Relaxed point defects in Mg3Zn11O14 (Cm)

Each is one defect in a periodic cell, named by the atoms that it adds and removes. Nearby atoms may have rearranged, and its site needn't be the most stable one. Unless it was free, the lattice is the bulk crystal's, which may come from another functional.

O in place of one Zn atom (Mg12O57Zn43, charge +1, atomic moments summing to 0.9 μB), loosely relaxed in r2SCAN+rVV10:
112
Lattice="11.1986 0 -0.0002 5.5992 0 10.3499 2.7996 -11.3143 5.175" pbc="T T T"
O 6.508 -3.223 1.962
O 12.124 -3.227 1.97
O 3.74 -1.636 1.988
O 9.338 -1.624 1.983
O 6.525 -0.015 1.954
Zn 7.434 -4.846 2.521
Zn 1.863 -4.848 2.572
Mg 4.668 -3.232 2.606
Mg 10.276 -3.219 2.583
Zn 1.875 -1.616 2.594
Zn 7.471 -1.625 2.586
Zn 4.657 -0.009 2.601
O 7.47 -8.078 4.543
O 7.421 -4.855 4.514
O 4.666 -9.704 4.574
O 10.262 -9.719 4.562
O 13.062 -8.082 4.556
O 4.67 -6.465 4.558
O 10.256 -6.463 4.581
O 13.063 -4.855 4.557
O 4.68 -3.243 4.566
O 10.258 -3.236 4.568
O 7.46 -1.612 4.562
O 13.064 -1.622 4.575
O 4.676 -0.009 4.576
Zn 9.284 -4.85 4.982
Mg 3.732 -11.301 5.19
Zn 6.536 -9.695 5.181
Zn 12.129 -9.711 5.168
Zn 3.74 -8.08 5.174
Zn 9.334 -8.108 5.16
Zn 6.534 -6.468 5.189
Zn 12.137 -6.469 5.168
Zn 3.734 -4.854 5.177
Zn 6.549 -3.24 5.189
Zn 12.145 -3.242 5.183
Zn 3.738 -1.628 5.186
Zn 9.324 -1.586 5.161
Mg 6.53 -0.004 5.179
Mg 12.139 -0.006 5.169
O 12.142 -9.679 7.148
O 9.32 -8.105 7.143
O 6.504 -6.591 7.119
O 6.567 -3.128 7.134
O 9.338 -1.606 7.139
O 12.139 -0.021 7.131
O 14.935 -11.312 7.15
O 6.543 -9.702 7.157
O 14.926 -8.069 7.154
O 12.101 -6.453 7.156
O 14.943 -4.853 7.157
O 9.08 -4.823 7.168
O 12.072 -3.263 7.162
O 14.957 -1.666 7.168
O 7.756 -4.837 7.483
Mg 13.07 -8.072 7.75
Zn 13.063 -11.309 7.763
Zn 4.676 -9.692 7.765
Zn 10.28 -9.743 7.752
Mg 7.482 -8.119 7.79
Zn 10.301 -6.61 7.811
Zn 4.686 -6.465 7.768
Zn 13.082 -4.843 7.766
Mg 4.704 -3.275 7.783
Mg 10.242 -3.17 7.79
Zn 7.49 -1.557 7.788
Zn 13.078 -1.634 7.754
Zn 4.646 -0.009 7.77
O 13.083 -11.306 9.739
O 10.261 -9.713 9.731
O 15.863 -9.713 9.742
O 7.478 -8.089 9.741
O 13.062 -8.077 9.708
O 10.254 -6.459 9.734
O 15.861 -6.469 9.745
O 13.069 -4.847 9.745
O 10.254 -3.242 9.72
O 15.871 -3.243 9.739
O 13.062 -1.609 9.728
O 10.276 -0.003 9.738
O 15.878 -0.01 9.747
O 7.469 -1.585 9.753
O 7.479 -4.844 9.871
Zn 12.13 -9.692 10.346
Zn 14.933 -8.097 10.346
Zn 6.531 -6.478 10.334
Zn 12.14 -6.469 10.346
Zn 6.54 -3.203 10.335
Zn 12.136 -3.22 10.34
Mg 12.131 -0.008 10.343
Zn 6.529 -9.708 10.358
Zn 9.341 -8.104 10.377
Zn 14.936 -4.853 10.378
Zn 9.349 -4.845 10.384
Zn 9.334 -1.608 10.37
Zn 14.927 -1.623 10.351
O 9.324 -11.295 12.316
O 12.138 -9.685 12.322
O 17.736 -9.693 12.335
O 9.32 -8.081 12.339
O 14.919 -8.09 12.328
O 12.128 -6.486 12.311
O 17.732 -6.476 12.32
O 9.345 -4.839 12.344
O 14.935 -4.835 12.364
Zn 13.07 -11.3 12.937
Zn 10.276 -9.689 12.949
Zn 15.867 -9.713 12.93
Mg 7.462 -8.084 12.939
Mg 13.064 -8.082 12.934
Zn 10.268 -6.469 12.932
Zn 15.865 -6.479 12.914

O in place of one Zn atom (Mg12O57Zn43, charge -1, atomic moments summing to 0.9 μB), loosely relaxed in r2SCAN+rVV10:
112
Lattice="11.1986 0 -0.0002 5.5992 0 10.3499 2.7996 -11.3143 5.175" pbc="T T T"
O 12.078 -3.303 2.012
O 6.526 -3.237 1.969
O 3.793 -1.624 1.976
O 9.312 -1.63 1.995
Zn 1.856 -1.615 2.361
Zn 1.866 -4.866 2.592
Zn 7.463 -4.843 2.574
Mg 4.673 -3.226 2.588
Mg 10.245 -3.248 2.579
Zn 7.426 -1.603 2.566
Zn 4.645 -0.004 2.601
O 10.223 -9.712 4.55
O 7.456 -8.076 4.548
O 10.269 -6.473 4.546
O 7.471 -4.846 4.54
O 4.673 -3.222 4.54
O 10.236 -3.23 4.546
O 7.42 -1.593 4.536
O 13.039 -1.612 4.453
O 4.661 -9.678 4.59
O 13.068 -8.086 4.559
O 4.674 -6.437 4.579
O 13.07 -4.849 4.58
O 4.662 -0.006 4.563
Zn 9.274 -1.601 5.015
Zn 12.132 -3.207 5.138
Zn 3.685 -1.62 5.132
Mg 12.134 -0.014 5.102
Zn 6.52 -9.7 5.185
Zn 12.09 -9.686 5.171
Zn 3.745 -8.055 5.189
Zn 9.325 -8.079 5.172
Zn 12.135 -6.466 5.172
Zn 6.542 -6.446 5.203
Zn 9.327 -4.862 5.17
Zn 3.745 -4.814 5.199
Zn 6.545 -3.215 5.221
Mg 6.505 -0.011 5.245
O 9.559 -1.567 7.028
O 9.317 -11.301 7.114
O 12.108 -9.662 7.15
O 9.312 -8.093 7.143
O 12.136 -6.481 7.148
O 9.345 -4.892 7.133
O 6.467 -3.374 7.113
O 12.074 -3.244 7.13
O 14.877 -1.626 7.124
O 12.112 -0.002 7.08
O 14.876 -11.235 7.151
O 6.542 -9.685 7.154
O 14.926 -8.047 7.165
O 6.545 -6.509 7.166
O 14.927 -4.809 7.172
Zn 13.026 -11.294 7.739
Zn 13.054 -4.839 7.73
Zn 13.024 -1.631 7.744
Zn 4.675 -9.675 7.761
Zn 10.249 -9.703 7.773
Mg 7.472 -8.096 7.783
Mg 13.071 -8.077 7.755
Zn 10.27 -6.495 7.755
Zn 4.679 -6.424 7.753
Zn 7.474 -4.846 7.755
Mg 10.219 -3.294 7.79
Mg 4.679 -3.182 7.763
Zn 4.636 -0.015 7.761
O 8.45 -2.023 7.859
O 13.052 -11.298 9.734
O 10.245 -9.726 9.736
O 15.864 -9.7 9.741
O 7.478 -8.104 9.74
O 13.062 -8.085 9.715
O 10.262 -6.481 9.733
O 15.873 -6.47 9.741
O 7.476 -4.885 9.741
O 13.068 -4.86 9.715
O 10.299 -3.258 9.739
O 15.841 -3.23 9.727
O 13.043 -1.607 9.725
O 10.265 -0.004 9.71
O 7.42 -1.619 10.249
Zn 12.1 -9.683 10.348
Zn 14.933 -8.086 10.344
Zn 12.13 -6.466 10.341
Zn 14.932 -4.852 10.338
Zn 6.522 -3.276 10.335
Zn 9.304 -1.641 10.295
Mg 12.112 -0.008 10.341
Zn 6.533 -9.718 10.377
Zn 9.346 -8.103 10.388
Zn 6.543 -6.49 10.364
Zn 9.334 -4.856 10.366
Zn 12.153 -3.245 10.352
Zn 14.915 -1.617 10.356
O 9.203 -11.144 12.302
O 17.681 -9.669 12.343
O 12.114 -9.63 12.322
O 14.887 -8.072 12.321
O 12.124 -6.451 12.312
O 17.739 -6.5 12.339
O 14.926 -4.853 12.314
O 9.333 -4.823 12.335
O 9.328 -8.032 12.35
Zn 13.093 -11.165 12.947
Zn 15.833 -9.693 12.92
Mg 7.475 -8.106 12.944
Mg 13.042 -8.037 12.942
Zn 15.867 -6.471 12.913
Zn 10.264 -6.436 12.948
Zn 10.236 -9.717 12.956
O 18.618 -11.304 14.932
Mg 9.294 -11.287 15.495

O in place of one Zn atom (Mg12O57Zn43, charge -3, atomic moments summing to 0.9 μB), loosely relaxed in r2SCAN+rVV10:
112
Lattice="11.1986 0 -0.0002 5.5992 0 10.3499 2.7996 -11.3143 5.175" pbc="T T T"
O 6.52 -3.233 1.944
O 12.101 -3.207 1.978
O 3.734 -1.639 2.026
O 9.362 -1.648 1.995
O 6.53 -0.109 1.993
Zn 7.464 -4.859 2.521
Zn 1.859 -4.843 2.515
Mg 10.262 -3.27 2.596
Mg 4.678 -3.246 2.58
Zn 7.502 -1.684 2.627
Zn 1.862 -1.627 2.619
Zn 10.333 -0.054 2.625
Zn 4.681 -0.031 2.66
O 7.42 -4.781 4.444
O 7.465 -8.092 4.474
O 10.275 -6.458 4.501
O 4.68 -6.409 4.511
O 13.037 -4.826 4.532
O 4.644 -3.213 4.533
O 10.214 -3.238 4.531
O 4.671 -9.651 4.618
O 10.245 -9.643 4.61
O 13.095 -8.056 4.554
O 7.467 -1.594 4.584
O 13.036 -1.606 4.598
O 4.68 -0.008 4.641
O 10.295 -0.014 4.603
Mg 3.738 -11.256 5.206
Mg 9.327 -11.249 5.227
Zn 6.549 -9.619 5.236
Zn 12.11 -9.63 5.211
Zn 12.094 -6.446 5.2
Zn 3.711 -4.835 5.157
Zn 6.532 -3.254 5.241
Zn 12.053 -3.25 5.214
Zn 3.706 -1.634 5.208
Zn 9.327 -1.645 5.209
Zn 3.783 -7.99 5.255
Zn 9.26 -7.954 5.31
Zn 6.599 -6.392 5.289
Zn 9.206 -4.904 5.344
Mg 6.523 -0.044 5.278
O 8.182 -6.314 6.561
O 5.972 -7.13 6.939
O 10.1 -4.731 7.021
O 14.825 -4.793 7.142
O 6.42 -3.063 7.117
O 14.985 -11.294 7.166
O 12.147 -9.808 7.18
O 6.633 -9.742 7.2
O 14.755 -8.18 7.198
O 12.155 -6.559 7.158
O 12.21 -3.061 7.18
O 14.954 -1.565 7.183
O 9.338 -1.548 7.188
O 9.472 -8.319 7.277
Zn 4.756 -9.618 7.739
Mg 7.542 -7.96 7.683
Zn 10.111 -6.49 7.676
Zn 12.889 -4.838 7.683
Mg 12.953 -8.164 7.805
Zn 4.441 -6.454 7.755
Mg 4.649 -3.23 7.757
Mg 10.343 -3.087 7.824
Zn 7.456 -1.647 7.804
Zn 13.119 -1.49 7.807
Zn 10.323 -9.895 7.872
O 15.877 -9.705 9.738
O 7.466 -8.066 9.683
O 10.239 -6.474 9.699
O 15.815 -6.454 9.724
O 13.031 -4.823 9.689
O 15.83 -3.191 9.722
O 10.259 -9.77 9.839
O 13.032 -8.112 9.758
O 10.266 -3.167 9.77
O 7.45 -1.552 9.786
O 13.067 -1.534 9.78
O 7.454 -4.823 9.857
Zn 6.547 -9.662 10.348
Zn 9.33 -8.091 10.318
Zn 14.927 -8.089 10.322
Zn 12.097 -6.451 10.281
Zn 6.53 -6.424 10.264
Zn 9.302 -4.837 10.275
Zn 14.903 -4.822 10.304
Zn 6.535 -3.233 10.3
Zn 12.147 -3.191 10.332
Mg 14.95 -11.295 10.378
Zn 12.125 -9.735 10.399
Zn 9.306 -1.57 10.404
Zn 14.943 -1.57 10.374
O 14.925 -11.226 12.34
O 17.733 -9.65 12.343
O 9.32 -8.062 12.309
O 14.914 -8.059 12.285
O 12.131 -6.47 12.253
O 17.729 -6.482 12.289
O 9.346 -4.826 12.303
O 14.931 -4.838 12.268
O 9.35 -11.256 12.398
O 12.131 -9.655 12.355
Mg 7.477 -8.044 12.947
Mg 13.071 -8.044 12.907
Zn 15.869 -6.452 12.91
Zn 10.274 -6.442 12.905
Zn 7.477 -11.267 12.973
Zn 13.056 -11.252 12.996
Zn 10.275 -9.638 12.993
Zn 15.868 -9.614 13
O 13.076 -11.285 14.962
O 18.676 -11.26 14.954

Mg in place of one O atom (Mg13O55Zn44, charge +2), relaxed in r2SCAN+rVV10:
112
Lattice="11.1986 0 -0.0002 5.5992 0 10.3499 2.7996 -11.3143 5.175" pbc="T T T"
O 12.163 -3.213 1.877
O 3.723 -1.623 1.895
O 6.557 -0.021 1.944
O 6.533 -3.251 1.957
O 9.339 -1.68 1.967
Zn 1.87 -4.852 2.518
Zn 7.516 -4.85 2.54
Mg 10.316 -3.275 2.531
Mg 4.67 -3.225 2.539
Zn 1.877 -1.608 2.551
Zn 7.467 -1.646 2.594
Zn 4.697 -0.058 2.617
Zn 10.222 -0.129 2.665
O 10.014 -9.768 4.498
O 7.391 -8.128 4.545
O 4.778 -6.3 4.457
O 13.082 -4.911 4.511
O 7.543 -4.844 4.523
O 10.322 -3.261 4.497
O 4.692 -3.191 4.508
O 13.08 -1.608 4.513
O 13.134 -8.246 4.643
O 10.299 -6.542 4.553
O 7.482 -1.616 4.563
O 4.727 -0.007 4.605
O 10.285 -0.033 4.584
O 4.515 -9.756 4.678
Zn 11.786 -9.748 5.015
Zn 3.916 -7.842 4.986
Zn 9.405 -4.875 5.149
Zn 3.735 -4.768 5.144
Zn 6.566 -3.253 5.142
Zn 12.184 -3.263 5.133
Zn 6.49 -9.745 5.205
Zn 9.252 -8.073 5.187
Zn 12.163 -6.517 5.177
Zn 6.621 -6.429 5.163
Zn 9.338 -1.692 5.166
Zn 3.741 -1.61 5.18
Mg 12.134 -0.045 5.195
Mg 6.573 -0.053 5.28
Mg 14.017 -9.756 5.97
O 14.899 -11.27 6.973
O 12.262 -9.717 7.046
O 14.868 -8.229 7.034
O 6.543 -6.558 7.129
O 12.151 -6.475 7.141
O 9.355 -4.882 7.125
O 14.972 -4.889 7.115
O 6.548 -3.29 7.122
O 12.161 -3.253 7.106
O 9.34 -1.703 7.138
O 12.094 -0.061 7.139
O 6.581 -9.727 7.174
O 9.373 -8.137 7.157
O 14.956 -1.649 7.168
O 6.582 -0.119 7.313
Zn 4.667 -6.537 7.699
Zn 10.277 -6.49 7.75
Zn 7.479 -4.921 7.715
Zn 13.101 -4.852 7.728
Mg 4.699 -3.271 7.742
Mg 10.315 -3.289 7.728
Zn 10.307 -9.755 7.782
Mg 7.516 -8.124 7.791
Mg 13.03 -8.032 7.833
Zn 13.079 -1.646 7.765
Zn 10.222 -0.061 7.762
Zn 4.659 -0.039 7.804
Zn 4.786 -9.754 7.858
Zn 7.55 -1.807 7.908
O 10.307 -6.512 9.736
O 15.881 -6.504 9.67
O 7.479 -4.877 9.699
O 13.132 -4.847 9.704
O 10.295 -3.256 9.692
O 15.966 -3.194 9.71
O 13.085 -1.604 9.738
O 10.121 -0.095 9.741
O 10.283 -9.759 9.763
O 15.877 -9.744 9.784
O 7.495 -8.11 9.758
O 13.078 -8.119 9.751
Mg 6.713 -0.355 10.079
Zn 6.709 -3.148 10.233
Zn 9.145 -1.754 10.247
Zn 6.542 -6.481 10.349
Zn 12.186 -6.448 10.34
Zn 9.356 -4.884 10.3
Zn 15.014 -4.843 10.312
Zn 12.164 -3.254 10.34
Mg 11.99 -0.1 10.342
Zn 6.567 -9.721 10.399
Zn 12.142 -9.73 10.393
Zn 9.37 -8.116 10.382
Zn 14.952 -8.084 10.36
Zn 14.944 -1.631 10.353
O 14.914 -8.096 12.32
O 12.183 -6.483 12.302
O 17.759 -6.518 12.334
O 14.984 -4.87 12.28
O 9.337 -4.825 12.271
O 12.12 -9.723 12.367
O 17.729 -9.726 12.401
O 9.347 -8.108 12.39
Zn 10.307 -6.419 12.808
Zn 15.805 -9.739 12.861
Mg 13.06 -8.103 12.93
Zn 15.879 -6.491 12.918
Zn 10.272 -9.733 12.982
Mg 7.48 -8.113 12.974
O 18.752 -11.229 15.025

Mg in place of one O atom (Mg13O55Zn44, charge +4), relaxed in r2SCAN+rVV10:
112
Lattice="11.1986 0 -0.0002 5.5992 0 10.3499 2.7996 -11.3143 5.175" pbc="T T T"
Mg 6.481 0 0.081
Mg 2.856 0 0.79
O 3.668 -1.504 1.889
O 12.091 -3.257 1.958
O 6.534 -3.196 1.969
O 9.317 -1.638 2.028
O 6.549 -0.001 2.044
Zn 1.859 -4.922 2.54
Mg 4.695 -3.206 2.524
Zn 7.469 -4.834 2.558
Mg 10.249 -3.247 2.625
Zn 7.438 -1.644 2.704
Zn 2.037 -2.05 2.788
Zn 4.78 -0.001 2.785
Zn 9.833 -0.001 2.799
O 7.587 -7.863 4.472
O 4.665 -6.505 4.528
O 10.343 -6.424 4.531
O 7.462 -4.771 4.534
O 13.091 -4.834 4.506
O 4.648 -3.192 4.478
O 10.184 -9.718 4.607
O 13.075 -8.127 4.573
O 10.273 -3.213 4.587
O 13.047 -1.585 4.587
O 4.741 -9.85 4.748
O 7.462 -1.561 4.69
O 4.682 0 4.704
O 10.261 0 4.653
Zn 6.688 -9.398 4.917
Zn 9.325 -4.868 5.139
Zn 3.756 -4.846 5.121
Zn 12.049 -9.676 5.221
Zn 3.735 -8.101 5.167
Zn 9.441 -8.009 5.181
Zn 12.191 -6.455 5.184
Zn 6.515 -6.345 5.158
Zn 12.135 -3.281 5.203
Zn 6.499 -3.213 5.185
Zn 3.721 -1.648 5.231
Mg 12.118 0 5.241
Zn 9.334 -1.652 5.273
O 6.469 -9.812 7.064
O 9.335 -8.119 7.143
O 14.892 -8.06 7.135
O 6.519 -6.534 7.118
O 12.141 -6.483 7.149
O 9.302 -4.896 7.107
O 14.948 -4.818 7.086
O 12.156 -3.261 7.141
O 12.118 -9.677 7.202
O 6.497 -3.243 7.179
O 14.869 -1.682 7.17
O 12.106 0 7.194
O 9.379 -1.665 7.286
O 6.488 -0.001 7.435
Mg 7.496 -8.109 7.698
Zn 10.269 -6.481 7.733
Zn 4.659 -6.393 7.716
Zn 7.452 -4.899 7.721
Zn 13.098 -4.875 7.736
Mg 10.315 -3.36 7.685
Zn 7.518 -1.733 7.74
Zn 4.355 0.001 7.717
Mg 13.05 -8.068 7.8
Mg 4.64 -3.246 7.792
Zn 13.004 -1.644 7.821
Zn 10.27 0.001 7.829
Zn 10.24 -9.672 7.878
Zn 4.84 -9.266 7.964
Mg 6.343 0 9.449
O 10.386 -3.451 9.647
O 7.449 -8.122 9.652
O 10.262 -6.542 9.709
O 15.891 -6.481 9.682
O 13.142 -4.889 9.706
O 7.465 -4.81 9.702
O 15.874 -3.188 9.747
O 15.691 0 9.719
O 15.848 -9.729 9.763
O 13.073 -8.1 9.762
O 12.985 -1.596 9.782
O 10.263 -9.752 9.864
O 7.541 -1.465 9.923
O 10.132 -0.001 9.887
Zn 9.488 -1.917 10.091
Zn 6.557 -6.469 10.296
Zn 12.125 -6.445 10.314
Zn 9.314 -4.969 10.332
Zn 6.534 -3.214 10.34
Zn 6.521 -9.666 10.406
Zn 12.135 -9.661 10.448
Zn 9.299 -8.101 10.359
Zn 14.935 -8.033 10.379
Zn 14.991 -4.86 10.36
Zn 12.24 -3.304 10.357
Zn 14.85 -1.638 10.396
Mg 9.323 -11.313 10.561
O 17.669 -9.632 12.345
O 14.954 -8.054 12.316
O 17.748 -6.498 12.261
O 12.101 -6.419 12.282
O 9.319 -4.782 12.292
O 14.94 -4.833 12.324
O 9.297 -8.072 12.354
O 12.178 -9.649 12.46
Zn 10.318 -9.581 12.914
Mg 13.114 -7.955 12.86
Zn 10.251 -6.415 12.897
Zn 15.898 -6.439 12.911
Zn 15.805 -9.67 12.996
Mg 7.441 -8.069 12.968

Mg in place of one O atom (Mg13O55Zn44, charge +3, atomic moments summing to 0.5 μB), loosely relaxed in r2SCAN+rVV10:
112
Lattice="11.1986 0 -0.0002 5.5992 0 10.3499 2.7996 -11.3143 5.175" pbc="T T T"
O 12.149 -3.219 1.92
O 6.525 -3.242 1.979
O 9.323 -1.679 1.988
O 3.736 -1.62 1.955
O 6.563 -0.021 1.963
Zn 7.51 -4.856 2.54
Zn 1.881 -4.868 2.555
Mg 10.289 -3.275 2.564
Mg 4.67 -3.241 2.584
Zn 1.865 -1.593 2.554
Zn 7.455 -1.643 2.638
Zn 4.71 -0.025 2.647
Zn 10.233 -0.126 2.652
O 10.031 -9.748 4.493
O 7.399 -8.122 4.533
O 10.302 -6.534 4.545
O 4.777 -6.293 4.453
O 13.081 -4.913 4.529
O 7.541 -4.843 4.525
O 10.319 -3.263 4.519
O 4.676 -3.192 4.541
O 13.073 -1.608 4.51
O 13.147 -8.237 4.637
O 7.481 -1.613 4.632
O 4.718 -0.001 4.622
O 10.298 -0.022 4.572
O 4.523 -9.755 4.662
Zn 11.802 -9.713 5.005
Zn 3.915 -7.83 4.994
Zn 6.544 -3.277 5.126
Zn 12.188 -3.262 5.139
Zn 9.375 -1.673 5.147
Zn 6.483 -9.714 5.204
Zn 9.256 -8.06 5.181
Zn 12.158 -6.521 5.184
Zn 6.617 -6.435 5.153
Zn 9.403 -4.883 5.153
Zn 3.73 -4.779 5.166
Zn 3.727 -1.601 5.188
Mg 12.143 -0.039 5.196
Mg 6.56 -0.013 5.265
Mg 14.031 -9.768 5.959
O 14.913 -11.293 6.932
O 12.275 -9.723 7.03
O 14.879 -8.24 7.025
O 9.377 -8.141 7.147
O 6.541 -6.571 7.119
O 12.147 -6.485 7.142
O 9.352 -4.881 7.127
O 14.96 -4.908 7.13
O 6.52 -3.322 7.135
O 12.164 -3.252 7.109
O 9.378 -1.686 7.146
O 12.106 -0.054 7.139
O 6.583 -9.73 7.166
O 14.951 -1.644 7.173
O 6.571 -0.085 7.332
Zn 7.53 -1.77 7.555
Zn 4.671 -6.549 7.7
Zn 10.275 -6.496 7.744
Zn 7.484 -4.951 7.702
Zn 13.084 -4.861 7.726
Mg 4.662 -3.279 7.737
Mg 10.321 -3.298 7.725
Zn 4.788 -9.764 7.846
Zn 10.329 -9.745 7.769
Mg 7.523 -8.13 7.78
Mg 13.04 -8.039 7.821
Zn 13.072 -1.645 7.771
Zn 4.623 -0.026 7.804
Zn 10.247 -0.029 7.759
O 10.295 -9.75 9.75
O 7.503 -8.123 9.744
O 13.081 -8.114 9.739
O 10.299 -6.513 9.726
O 15.89 -6.503 9.672
O 7.491 -4.906 9.688
O 13.106 -4.855 9.703
O 10.303 -3.278 9.689
O 15.905 -3.193 9.706
O 13.067 -1.596 9.747
O 10.142 -0.059 9.741
O 15.877 -9.743 9.769
Mg 6.71 -0.345 10.009
Zn 14.951 -8.09 10.349
Zn 12.17 -6.464 10.336
Zn 9.363 -4.9 10.312
Zn 14.968 -4.88 10.312
Zn 6.517 -3.405 10.345
Zn 6.556 -9.712 10.4
Zn 12.151 -9.721 10.382
Zn 9.373 -8.116 10.371
Zn 6.545 -6.528 10.356
Zn 12.19 -3.259 10.359
Zn 9.416 -1.73 10.373
Zn 14.92 -1.605 10.374
Mg 12.022 -0.062 10.358
O 14.915 -8.09 12.307
O 12.175 -6.478 12.296
O 17.758 -6.507 12.332
O 14.979 -4.865 12.277
O 9.331 -4.816 12.275
O 12.123 -9.716 12.357
O 17.728 -9.71 12.396
O 9.342 -8.094 12.374
Zn 10.304 -6.416 12.808
Zn 15.807 -9.726 12.858
Mg 13.065 -8.093 12.92
Zn 15.875 -6.489 12.914
Zn 10.287 -9.685 12.981
Mg 7.482 -8.103 12.971
O 18.751 -11.235 15.015

Zn in place of one O atom (Mg12O55Zn45, charge +2), relaxed in r2SCAN+rVV10:
112
Lattice="11.1986 0 -0.0002 5.5992 0 10.3499 2.7996 -11.3143 5.175" pbc="T T T"
O 12.159 -3.211 1.908
O 3.733 -1.61 1.923
O 6.572 -0.009 1.943
O 6.535 -3.243 1.952
O 9.351 -1.674 1.962
Zn 1.88 -4.849 2.524
Zn 7.513 -4.843 2.546
Mg 10.309 -3.269 2.553
Mg 4.681 -3.215 2.554
Zn 1.887 -1.615 2.584
Zn 7.479 -1.644 2.58
Zn 4.705 -0.026 2.598
Zn 10.227 -0.125 2.671
O 10.062 -9.747 4.498
O 7.406 -8.11 4.546
O 10.307 -6.518 4.55
O 4.785 -6.311 4.458
O 13.089 -4.898 4.515
O 7.542 -4.821 4.533
O 4.699 -3.179 4.524
O 10.318 -3.236 4.518
O 13.087 -1.605 4.541
O 13.16 -8.233 4.613
O 7.493 -1.602 4.551
O 10.292 -0.014 4.59
O 4.54 -9.811 4.659
Zn 11.846 -9.728 4.987
Zn 3.916 -7.853 4.993
Zn 3.746 -4.768 5.139
Zn 12.184 -3.257 5.146
Zn 6.491 -9.731 5.195
Zn 9.27 -8.061 5.177
Zn 12.175 -6.514 5.161
Zn 6.628 -6.416 5.17
Zn 9.406 -4.857 5.159
Zn 6.573 -3.226 5.158
Zn 9.34 -1.661 5.186
Zn 3.754 -1.584 5.189
Mg 6.574 -0.009 5.183
Mg 12.144 -0.03 5.196
Mg 14.093 -9.857 5.922
O 14.929 -11.286 7.03
O 12.298 -9.732 7.008
O 14.897 -8.246 7.007
O 9.388 -8.119 7.144
O 6.555 -6.526 7.137
O 12.163 -6.486 7.128
O 9.358 -4.865 7.135
O 14.969 -4.891 7.111
O 6.55 -3.247 7.148
O 12.147 -3.245 7.121
O 12.102 -0.051 7.14
O 6.598 -9.695 7.163
O 9.317 -1.669 7.165
O 14.963 -1.637 7.173
O 6.565 -0.053 7.169
Zn 10.341 -9.735 7.737
Zn 4.673 -6.535 7.694
Zn 10.29 -6.475 7.747
Zn 7.484 -4.885 7.725
Zn 13.093 -4.852 7.72
Mg 4.688 -3.269 7.738
Mg 10.295 -3.259 7.74
Mg 7.534 -8.097 7.785
Mg 13.06 -8.052 7.791
Zn 7.486 -1.677 7.833
Zn 13.085 -1.64 7.763
Zn 4.697 -0.032 7.795
Zn 10.234 -0.032 7.762
Zn 4.812 -9.745 7.863
O 10.309 -9.72 9.711
O 13.087 -8.101 9.719
O 10.3 -6.474 9.732
O 15.881 -6.492 9.666
O 7.472 -4.826 9.712
O 13.107 -4.828 9.697
O 10.257 -3.204 9.705
O 15.933 -3.209 9.703
O 13.095 -1.594 9.737
O 10.17 -0.057 9.741
O 7.512 -11.293 9.753
O 15.888 -9.727 9.788
O 7.505 -8.083 9.752
Zn 6.832 -0.559 10.106
Zn 6.545 -6.46 10.342
Zn 12.184 -6.444 10.326
Zn 9.352 -4.852 10.313
Zn 14.984 -4.845 10.313
Zn 6.627 -3.153 10.277
Zn 12.147 -3.229 10.332
Zn 9.183 -1.669 10.292
Zn 14.959 -1.619 10.345
Mg 12.031 -0.072 10.339
Zn 6.578 -9.692 10.407
Zn 12.15 -9.704 10.386
Zn 9.387 -8.1 10.364
Zn 14.952 -8.073 10.357
O 14.918 -8.09 12.318
O 12.189 -6.473 12.291
O 17.763 -6.505 12.326
O 14.982 -4.862 12.284
O 9.346 -4.813 12.284
O 12.124 -9.704 12.359
O 17.741 -9.718 12.404
O 9.364 -8.099 12.369
Zn 10.315 -6.417 12.807
Zn 15.82 -9.732 12.857
Mg 7.498 -8.101 12.948
Mg 13.065 -8.089 12.931
Zn 15.882 -6.484 12.913
Zn 10.269 -9.739 12.978
O 18.809 -11.263 15.006
